Relaxed structures: Pm-3m SrTiO3(110) on R-3m NaInS2(10-14)

3 cells of SrTiO3(110) on 2 of NaInS2(10-14), with [001] along [1-210]; the film is strained by −2.4% and −4.5% in the plane and +2.4% along its normal. The learned potential PET-MAD placed the film on the substrate, for up to three pairs of terminations. DFT then relaxed up to 6 Å on each side of the interface, with the rest of the substrate held and the rest of the film rigid, and the same atoms of each slab alone.

The interface (14 In, 14 Na, 63 O, 28 S, 21 Sr and 21 Ti atoms), relaxed in r2SCAN+rVV10:
161
Lattice="3.8076 0 0 0 15.8037 0 0 0 51.2" pbc="T T F"
S 1.908 6.941 6.578
S 1.908 14.843 6.578
Na 0.003 4.764 6.738
Na 0.003 12.666 6.738
S 1.902 2.556 6.877
S 1.902 10.458 6.877
In 0.003 0.693 7.013
In 0.003 8.595 7.013
S 0 0.837 9.549
In 1.904 2.686 9.526
Na 1.904 6.601 9.487
S 0 8.739 9.549
In 1.904 10.588 9.526
Na 1.904 14.502 9.487
S 0 4.488 9.618
S 0 12.389 9.618
S 1.904 2.686 12.185
S 1.904 10.588 12.185
Na 0 0.563 12.284
In 0 4.514 12.284
Na 0 8.465 12.284
In 0 12.416 12.284
S 1.904 6.342 12.383
S 1.904 14.243 12.383
S 0 4.521 14.925
S 0 12.422 14.925
Na 1.904 2.398 15.024
In 1.904 6.348 15.024
Na 1.904 10.299 15.024
In 1.904 14.25 15.024
S 0 0.275 15.123
S 0 8.176 15.123
S 1.904 6.355 17.665
S 1.904 14.257 17.665
In 0 0.281 17.764
Na 0 4.232 17.764
In 0 8.183 17.764
Na 0 12.134 17.764
S 1.904 2.109 17.863
S 1.904 10.011 17.863
S 0 8.176 20.307
In 1.904 10.011 20.449
S 0 0.31 20.526
Na 1.904 6.073 20.455
In 1.904 2.14 20.606
S 0 3.911 20.645
S 0 11.852 20.604
Na 1.904 13.911 20.628
Na 0 7.894 22.971
S 1.904 9.842 23.007
S 1.904 5.994 23.212
In 0 11.595 23.239
In 0 4.253 23.307
Na 3.807 15.701 23.329
S 1.904 2.372 23.451
S 1.904 13.281 23.749
O 0 4.98 25.454
O 0 10.631 25.494
O 0 15.789 25.543
Sr 1.903 1.161 26.403
Sr 1.903 6.314 26.354
O 1.903 8.832 26.387
Sr 1.903 11.755 26.527
Ti 0 9.211 26.611
Ti 0 14.483 26.747
O 1.903 3.617 26.772
Ti 3.807 3.826 26.839
O 1.903 14.241 26.784
O 0 2.149 27.819
O 0 7.486 27.767
O 0 12.76 27.858
O 0 10.13 28.16
O 3.807 4.885 28.266
O 0 15.41 28.291
Ti 3.807 1.176 29.43
O 1.903 6.439 29.437
Ti 0 6.49 29.377
O 1.903 11.645 29.425
Ti 3.807 11.718 29.407
O 1.904 1.167 29.495
Sr 1.903 9.064 29.493
Sr 1.903 14.33 29.501
Sr 1.903 3.819 29.571
O 0 2.533 30.786
O 3.807 7.807 30.755
O 0 13.044 30.773
O 3.807 5.177 30.914
O 0 10.417 30.895
O 0 15.697 30.929
Sr 1.903 1.171 32.254
Ti 0 3.805 32.254
O 1.903 3.805 32.254
Sr 1.903 6.439 32.254
Ti 0 9.073 32.254
O 1.903 9.073 32.254
Sr 1.903 11.707 32.254
Ti 0 14.341 32.254
O 1.903 14.341 32.254
O 0 2.488 33.666
O 0 5.122 33.666
O 0 7.756 33.666
O 0 10.39 33.666
O 0 13.024 33.666
O 0 15.658 33.666
Ti 0 1.171 35.078
O 1.903 1.171 35.078
Sr 1.903 3.805 35.078
Ti 0 6.439 35.078
O 1.903 6.439 35.078
Sr 1.903 9.073 35.078
Ti 0 11.707 35.078
O 1.903 11.707 35.078
Sr 1.903 14.341 35.078
O 0 2.488 36.491
O 0 5.122 36.491
O 0 7.756 36.491
O 0 10.39 36.491
O 0 13.024 36.491
O 0 15.658 36.491
Sr 1.903 1.171 37.903
Ti 0 3.805 37.903
O 1.903 3.805 37.903
Sr 1.903 6.439 37.903
Ti 0 9.073 37.903
O 1.903 9.073 37.903
Sr 1.903 11.707 37.903
Ti 0 14.341 37.903
O 1.903 14.341 37.903
O 0 2.488 39.316
O 0 5.122 39.316
O 0 7.756 39.316
O 0 10.39 39.316
O 0 13.024 39.316
O 0 15.658 39.316
O 1.904 1.154 40.735
Ti 3.807 1.227 40.743
Sr 1.904 3.825 40.679
O 1.904 6.422 40.735
Ti 3.807 6.495 40.743
Sr 1.904 9.093 40.679
O 1.904 11.69 40.735
Ti 3.807 11.763 40.743
Sr 1.904 14.361 40.679
O 0.002 4.989 42.042
O 0.002 10.257 42.042
O 0.002 15.525 42.042
O 0 2.403 42.205
O 0 7.671 42.205
O 0 12.938 42.205
Sr 1.904 1.228 43.471
Sr 1.904 6.496 43.471
Sr 1.904 11.764 43.471
Ti 0 4.053 43.612
Ti 0 9.32 43.612
Ti 0 14.588 43.612
O 1.905 3.637 43.804
O 1.905 8.905 43.804
O 1.905 14.173 43.804
O 0.002 0.208 44.626
O 0.002 5.476 44.626
O 0.002 10.743 44.626

The strained slab of Pm-3m SrTiO3(110) alone (63 O, 21 Sr and 21 Ti atoms), relaxed in r2SCAN+rVV10:
105
Lattice="3.8076 0 0 0 15.8037 0 0 0 33.6" pbc="T T F"
O 0 0.174 7.265
O 0 5.442 7.265
O 0 10.71 7.265
O 1.903 3.609 8.083
O 1.903 8.877 8.083
O 1.903 14.144 8.083
Ti 3.807 4.018 8.271
Ti 3.807 9.286 8.271
Ti 3.807 14.554 8.271
Sr 1.903 1.198 8.397
Sr 1.903 6.466 8.397
Sr 1.903 11.734 8.397
O 3.807 2.372 9.656
O 3.807 7.639 9.656
O 3.807 12.908 9.656
O 3.807 4.956 9.849
O 3.807 10.224 9.849
O 3.807 15.492 9.849
O 1.903 1.131 11.135
Ti 3.807 1.206 11.129
O 1.903 6.399 11.135
Ti 3.806 6.474 11.129
O 1.903 11.666 11.135
Ti 3.807 11.742 11.129
Sr 1.903 3.801 11.191
Sr 1.903 9.069 11.191
Sr 1.903 14.336 11.191
O 3.807 2.497 12.524
O 3.807 7.765 12.524
O 3.807 13.033 12.524
O 3.807 5.136 12.597
O 3.807 10.404 12.596
O 3.807 15.672 12.596
Sr 1.903 1.173 13.968
O 1.903 3.807 13.968
Ti 3.806 3.807 13.968
Sr 1.903 6.441 13.968
O 1.903 9.075 13.968
Ti 3.806 9.075 13.968
Sr 1.903 11.709 13.968
O 1.903 14.343 13.968
Ti 3.806 14.343 13.968
O 3.806 2.49 15.38
O 3.806 5.124 15.38
O 3.806 7.758 15.38
O 3.806 10.392 15.38
O 3.806 13.026 15.38
O 3.806 15.66 15.38
O 1.903 1.173 16.793
Ti 3.806 1.173 16.793
Sr 1.903 3.807 16.793
O 1.903 6.441 16.793
Ti 3.806 6.441 16.793
Sr 1.903 9.075 16.793
O 1.903 11.709 16.793
Ti 3.806 11.709 16.793
Sr 1.903 14.343 16.793
O 3.806 2.49 18.205
O 3.806 5.124 18.205
O 3.806 7.758 18.205
O 3.806 10.392 18.205
O 3.806 13.026 18.205
O 3.806 15.66 18.205
Sr 1.903 1.173 19.617
O 1.903 3.807 19.617
Ti 3.806 3.807 19.617
Sr 1.903 6.441 19.617
O 1.903 9.075 19.617
Ti 3.806 9.075 19.617
Sr 1.903 11.709 19.617
O 1.903 14.343 19.617
Ti 3.806 14.343 19.617
O 3.806 2.49 21.03
O 3.806 5.124 21.03
O 3.806 7.758 21.03
O 3.806 10.392 21.03
O 3.806 13.026 21.03
O 3.806 15.66 21.03
O 1.903 1.157 22.449
Sr 1.903 3.828 22.393
O 1.903 6.425 22.449
Sr 1.903 9.096 22.393
O 1.903 11.692 22.449
Sr 1.903 14.364 22.393
Ti 3.806 1.229 22.457
Ti 3.806 6.497 22.457
Ti 3.806 11.765 22.457
O 0.001 4.991 23.756
O 0.001 10.259 23.756
O 0.001 15.527 23.756
O 3.807 2.405 23.919
O 3.807 7.673 23.919
O 3.807 12.941 23.919
Sr 1.903 1.23 25.185
Sr 1.903 6.498 25.185
Sr 1.903 11.766 25.185
Ti 3.807 4.055 25.326
Ti 3.807 9.323 25.326
Ti 3.807 14.591 25.326
O 1.904 3.639 25.518
O 1.904 8.907 25.518
O 1.904 14.175 25.518
O 0.001 0.21 26.34
O 0.001 5.478 26.34
O 0.001 10.746 26.34
